Relaxed structures: P63/mmc Ti(0001) on Fm-3m Ir(111)

7 cells of Ti(0001) on 9 of Ir(111), with [41-50] along [10-1]; the film is strained by +4.9% and +4.9% in the plane and −3.5% along its normal. The learned potential PET-MAD placed the film on the substrate, for up to three pairs of terminations. DFT then relaxed up to 6 Å on each side of the interface, with the rest of the substrate held and the rest of the film rigid, and the same atoms of each slab alone.

The interface (Ir54Ti35), relaxed in r2SCAN+rVV10:
89
Lattice="8.1302 0 0 -4.0651 7.0409 0 0 0 35.84" pbc="T T F"
Ir 1.359 0.781 6.91
Ir 4.069 0.781 6.91
Ir 6.779 0.781 6.91
Ir 0.004 3.128 6.91
Ir 2.714 3.128 6.91
Ir 5.424 3.128 6.91
Ir -1.351 5.475 6.91
Ir 1.359 5.475 6.91
Ir 4.069 5.475 6.91
Ir 0.003 1.563 9.074
Ir 2.713 1.563 9.074
Ir 5.423 1.563 9.074
Ir -1.352 3.91 9.074
Ir 1.358 3.91 9.074
Ir 4.068 3.91 9.074
Ir -2.707 6.257 9.074
Ir 0.003 6.257 9.074
Ir 2.713 6.257 9.074
Ir 0 0 11.276
Ir 2.71 0 11.276
Ir 5.42 0 11.276
Ir -1.355 2.347 11.276
Ir 1.355 2.347 11.276
Ir 4.065 2.347 11.276
Ir -2.71 4.694 11.276
Ir 0 4.694 11.276
Ir 2.71 4.694 11.276
Ir 1.37 0.786 13.494
Ir 4.074 0.783 13.493
Ir 6.791 0.768 13.491
Ir -0.001 3.127 13.499
Ir 2.715 3.135 13.495
Ir 5.424 3.119 13.492
Ir -1.351 5.466 13.495
Ir 1.368 5.473 13.49
Ir 4.088 5.473 13.493
Ir 5.434 1.541 15.692
Ir -0.005 1.57 15.698
Ir 2.701 1.607 15.695
Ir -1.39 3.901 15.704
Ir 1.313 3.92 15.696
Ir 4.059 3.919 15.708
Ir 2.733 6.245 15.696
Ir -2.704 6.291 15.704
Ir -0.013 6.266 15.669
Ir 2.749 0.087 17.923
Ir -0.111 4.742 17.917
Ir 1.353 6.976 17.888
Ir 0.028 0.003 18.037
Ir 6.737 2.297 18.037
Ir 1.291 2.407 18.004
Ir 4.114 2.384 17.969
Ir 2.676 4.639 18.006
Ir 5.352 4.741 18.003
Ti 5.187 0.669 20.119
Ti 0.002 1.521 20.126
Ti 2.855 2.412 20.069
Ti 5.877 3.53 20.096
Ti 0.728 4.455 20.113
Ti 3.438 5.621 20.102
Ti -1.842 6.416 20.12
Ti 1.753 1.167 22.349
Ti 0.009 6.198 22.35
Ti 6.955 0.177 22.362
Ti 4.642 2.215 22.389
Ti -0.588 3.207 22.362
Ti 2.341 4.156 22.392
Ti -2.935 5.19 22.401
Ti 5.229 0.503 24.585
Ti 0.003 1.509 24.585
Ti 2.906 2.515 24.585
Ti 5.81 3.521 24.585
Ti 0.584 4.527 24.585
Ti 3.487 5.532 24.585
Ti -1.739 6.538 24.585
Ti 6.974 0.168 26.856
Ti 1.747 1.174 26.856
Ti 4.651 2.18 26.856
Ti -0.575 3.185 26.856
Ti 2.328 4.191 26.856
Ti -2.898 5.197 26.856
Ti 0.005 6.203 26.856
Ti 5.231 0.496 28.952
Ti 0.004 1.502 28.952
Ti 2.908 2.507 28.952
Ti 5.811 3.513 28.952
Ti 0.585 4.519 28.952
Ti 3.489 5.525 28.952
Ti -1.738 6.531 28.952

The strained slab of P63/mmc Ti(0001) alone (Ti35), relaxed in r2SCAN+rVV10:
35
Lattice="8.1302 0 0 -4.0651 7.0409 0 0 0 22.4" pbc="T T F"
Ti 5.242 0.561 6.836
Ti 0.015 1.567 6.836
Ti 2.919 2.573 6.836
Ti 5.823 3.579 6.836
Ti 0.596 4.584 6.836
Ti 3.5 5.59 6.836
Ti -1.727 6.596 6.836
Ti 6.991 0.228 8.932
Ti 1.764 1.234 8.932
Ti 4.668 2.24 8.932
Ti -0.558 3.246 8.932
Ti 2.345 4.252 8.932
Ti -2.881 5.258 8.932
Ti 0.022 6.263 8.932
Ti 5.255 0.562 11.197
Ti 0.028 1.568 11.197
Ti 2.932 2.574 11.197
Ti 5.835 3.58 11.197
Ti 0.609 4.586 11.197
Ti 3.512 5.592 11.197
Ti -1.714 6.597 11.197
Ti 6.999 0.227 13.467
Ti 1.773 1.233 13.467
Ti 4.676 2.239 13.467
Ti -0.55 3.245 13.467
Ti 2.353 4.25 13.467
Ti -2.873 5.256 13.467
Ti 0.031 6.262 13.467
Ti 5.256 0.555 15.564
Ti 0.029 1.561 15.564
Ti 2.933 2.566 15.564
Ti 5.837 3.572 15.564
Ti 0.61 4.578 15.564
Ti 3.514 5.584 15.564
Ti -1.713 6.59 15.564
